Relaxed surfaces of BiFeO3 (Pnma)

Miller indices refer to the conventional cell with roughly a = 5.7 Å, b = 7.8 Å, c = 5.4 Å. A slab's termination, or an adsorbate's site, needn't be the most stable one. Unless it was free, the lattice is the bulk crystal's, which may come from another functional.

A (100) slab with O added as an adsorbate (Bi8Fe8O25, net moment 2 μB), relaxed in r2SCAN+U with the first 12 atoms held:
41
Lattice="5.4358 0 0 0 7.8104 0 0 0 25.2087" pbc="T T F"
O 1.72 4.117 6.187
O 1.698 7.63 6.151
Bi 2.635 1.959 6.629
O 4.897 5.861 6.875
Fe 0.14 4.037 7.247
Bi 2.692 5.902 7.195
Fe 0.12 7.704 7.231
O 0.583 1.96 7.266
O 3.778 0.457 8.091
O 3.797 3.416 8.143
O 0.996 4.208 8.934
O 1.02 7.438 8.886
Bi 5.311 1.981 9.591
O 3.194 5.828 9.755
Fe 2.681 3.901 9.858
Fe 2.683 7.793 9.934
O 2.214 1.926 10.068
Bi 5.398 6.008 10.361
O 4.398 0.227 10.967
O 4.283 3.439 11.149
O 1.579 7.448 11.621
O 1.629 4.055 11.718
Bi 2.72 2.104 12.404
O 4.968 5.826 12.643
Fe 5.405 3.89 12.809
Fe 0.068 7.778 12.898
Bi 2.683 5.84 13.138
O 0.441 1.94 13.192
O 3.775 0.264 13.713
O 3.662 3.612 13.876
O 1.089 4.395 14.518
O 1.177 7.307 14.55
O 3.413 5.889 15.345
Fe 2.968 0.068 15.391
Bi 0.114 1.984 15.505
Fe 2.796 3.895 15.629
O 2.241 1.917 15.675
Bi 0.14 5.655 16.091
O 4.566 0.34 16.45
O 4.505 3.681 16.457
O 1.88 4.302 16.993

A (100) slab with O added as an adsorbate (Bi8Fe8O25), relaxed in r2SCAN+U with the first 12 atoms held:
41
Lattice="5.4358 0 0 0 7.8104 0 0 0 25.2087" pbc="T T F"
O 1.72 4.117 6.187
O 1.698 7.63 6.151
Bi 2.635 1.959 6.629
O 4.897 5.861 6.875
Fe 0.14 4.037 7.247
Bi 2.692 5.902 7.195
Fe 0.12 7.704 7.231
O 0.583 1.96 7.266
O 3.778 0.457 8.091
O 3.797 3.416 8.143
O 0.996 4.208 8.934
O 1.02 7.438 8.886
Bi 5.312 1.981 9.591
O 3.218 5.841 9.72
Fe 2.695 3.905 9.868
Fe 2.676 7.794 9.941
O 2.213 1.939 10.082
Bi 5.394 5.949 10.329
O 4.385 0.244 10.998
O 4.308 3.515 11.095
O 1.598 7.488 11.614
O 1.65 4.111 11.698
Bi 2.68 2.049 12.412
O 4.95 5.842 12.645
Fe 5.403 3.882 12.789
Fe 0.032 7.808 12.768
O 0.484 1.972 13.02
Bi 2.685 5.731 13.151
O 3.599 3.682 13.837
O 3.923 0.443 13.864
O 1.059 4.382 14.498
O 1.121 7.494 14.639
O 3.253 5.995 15.323
Fe 2.863 0.029 15.45
Bi 0.012 1.68 15.388
O 2.253 1.791 15.614
Fe 2.673 3.767 15.63
Bi 0.037 5.472 16.163
O 4.305 3.71 16.444
O 4.202 0.222 16.569
O 1.689 4.149 16.989

A (100) slab with O2H added as an adsorbate (Bi8Fe8HO26, net moment 1 μB), relaxed in r2SCAN+U with the first 12 atoms held:
43
Lattice="5.4358 0 0 0 7.8104 0 0 0 25.2087" pbc="T T F"
O 1.72 4.117 6.187
O 1.698 7.63 6.151
Bi 2.635 1.959 6.629
O 4.897 5.861 6.875
Fe 0.14 4.037 7.247
Bi 2.692 5.902 7.195
Fe 0.12 7.704 7.231
O 0.583 1.96 7.266
O 3.778 0.457 8.091
O 3.797 3.416 8.143
O 0.996 4.208 8.934
O 1.02 7.438 8.886
Bi 5.311 1.98 9.599
O 3.21 5.839 9.721
Fe 2.715 3.905 9.85
Fe 2.671 7.785 9.939
O 2.21 1.939 10.081
Bi 5.402 5.92 10.335
O 4.369 0.256 10.998
O 4.324 3.525 11.074
O 1.59 7.442 11.624
O 1.668 4.144 11.717
Bi 2.694 2.063 12.387
O 4.922 5.851 12.633
Fe 5.418 0.01 12.756
Fe 5.403 3.899 12.855
O 0.478 1.951 12.991
Bi 2.645 5.724 13.131
O 3.802 0.375 13.818
O 3.673 3.662 13.842
O 1.028 4.407 14.534
O 1.006 7.468 14.653
Fe 2.859 0.093 15.43
Bi 0.023 1.796 15.401
O 3.262 5.873 15.435
Fe 2.659 3.821 15.632
O 2.215 1.909 15.693
Bi 5.351 5.973 16.076
O 4.432 0.181 16.559
O 4.388 3.669 16.655
O 1.737 4.348 17.351
H 4.327 3.498 17.604
O 1.267 3.384 18.106

A (100) slab with O2H added as an adsorbate (Bi8Fe8HO26, net moment 1 μB), relaxed in r2SCAN+U with the first 12 atoms held:
43
Lattice="5.4358 0 0 0 7.8104 0 0 0 25.2087" pbc="T T F"
O 1.72 4.117 6.187
O 1.698 7.63 6.151
Bi 2.635 1.959 6.629
O 4.897 5.861 6.875
Fe 0.14 4.037 7.247
Bi 2.692 5.902 7.195
Fe 0.12 7.704 7.231
O 0.583 1.96 7.266
O 3.778 0.457 8.091
O 3.797 3.416 8.143
O 0.996 4.208 8.934
O 1.02 7.438 8.886
Bi 5.312 1.99 9.599
O 3.206 5.838 9.721
Fe 2.701 3.914 9.857
Fe 2.685 7.791 9.918
O 2.212 1.937 10.076
Bi 5.397 5.958 10.35
O 4.386 0.232 10.982
O 4.315 3.514 11.093
O 1.603 7.432 11.626
O 1.661 4.14 11.713
Bi 2.679 2.07 12.385
O 4.942 5.833 12.652
Fe 5.433 0.013 12.814
Fe 5.41 3.891 12.811
O 0.474 1.951 12.992
Bi 2.612 5.837 13.121
O 3.762 0.343 13.761
O 3.693 3.597 13.87
O 1.074 7.351 14.541
O 1.108 4.373 14.562
Fe 2.889 0.125 15.419
O 3.31 5.926 15.408
Bi 5.435 1.945 15.472
Fe 2.803 3.83 15.587
O 2.206 1.907 15.713
Bi 5.405 5.9 16.016
O 4.467 0.23 16.515
O 4.372 3.732 16.487
O 1.809 4.308 17.193
H 2.776 5.759 17.864
O 2.507 4.897 18.238

A (100) slab with O2H added as an adsorbate (Bi8Fe8HO26, net moment 3 μB), relaxed in r2SCAN+U with the first 12 atoms held:
43
Lattice="5.4358 0 0 0 7.8104 0 0 0 25.2087" pbc="T T F"
O 1.72 4.117 6.187
O 1.698 7.63 6.151
Bi 2.635 1.959 6.629
O 4.897 5.861 6.875
Fe 0.14 4.037 7.247
Bi 2.692 5.902 7.195
Fe 0.12 7.704 7.231
O 0.583 1.96 7.266
O 3.778 0.457 8.091
O 3.797 3.416 8.143
O 0.996 4.208 8.934
O 1.02 7.438 8.886
Bi 5.311 1.984 9.597
O 3.2 5.836 9.729
Fe 2.699 3.907 9.85
Fe 2.682 7.792 9.929
O 2.209 1.935 10.073
Bi 5.396 5.975 10.347
O 4.389 0.224 10.979
O 4.304 3.497 11.104
O 1.589 7.43 11.621
O 1.657 4.118 11.718
Bi 2.676 2.083 12.399
O 4.953 5.834 12.653
Fe 5.402 3.889 12.801
Fe 0.015 7.809 12.831
O 0.448 1.95 13.033
Bi 2.631 5.816 13.112
O 3.773 0.302 13.761
O 3.66 3.612 13.838
O 1.097 4.397 14.537
O 1.103 7.384 14.593
Fe 2.84 0.179 15.39
O 3.299 5.743 15.396
Bi 5.414 1.89 15.468
O 2.231 2.028 15.609
Fe 2.799 3.882 15.553
Bi 5.413 5.736 16.057
O 4.354 3.664 16.433
O 4.361 0.152 16.477
O 1.841 4.203 17.106
H 2.72 5.845 17.454
O 2.443 5.105 18.027

A (100) slab with O2H added as an adsorbate (Bi8Fe8HO26, net moment 1 μB), relaxed in r2SCAN+U with the first 12 atoms held:
43
Lattice="5.4358 0 0 0 7.8104 0 0 0 25.2087" pbc="T T F"
O 1.72 4.117 6.187
O 1.698 7.63 6.151
Bi 2.635 1.959 6.629
O 4.897 5.861 6.875
Fe 0.14 4.037 7.247
Bi 2.692 5.902 7.195
Fe 0.12 7.704 7.231
O 0.583 1.96 7.266
O 3.778 0.457 8.091
O 3.797 3.416 8.143
O 0.996 4.208 8.934
O 1.02 7.438 8.886
Bi 5.316 1.992 9.603
O 3.206 5.838 9.721
Fe 2.711 3.909 9.847
Fe 2.683 7.792 9.924
O 2.208 1.935 10.073
Bi 5.406 5.941 10.342
O 4.384 0.239 10.987
O 4.308 3.513 11.084
O 1.596 7.409 11.63
O 1.658 4.139 11.726
Bi 2.698 2.097 12.384
O 4.906 5.847 12.632
Fe 5.422 0.018 12.788
Fe 5.402 3.904 12.863
O 0.471 1.944 12.99
Bi 2.656 5.808 13.104
O 3.759 0.334 13.792
O 3.682 3.619 13.851
O 0.994 4.38 14.588
O 1.01 7.419 14.627
Fe 2.85 0.092 15.438
Bi 5.43 1.853 15.426
O 3.291 5.876 15.406
Fe 2.665 3.828 15.587
O 2.176 1.894 15.74
Bi 5.354 5.967 16.086
O 4.431 0.202 16.543
O 4.392 3.646 16.659
O 1.812 4.332 17.355
H 4.055 3.588 17.58
O 2.489 4.142 18.457
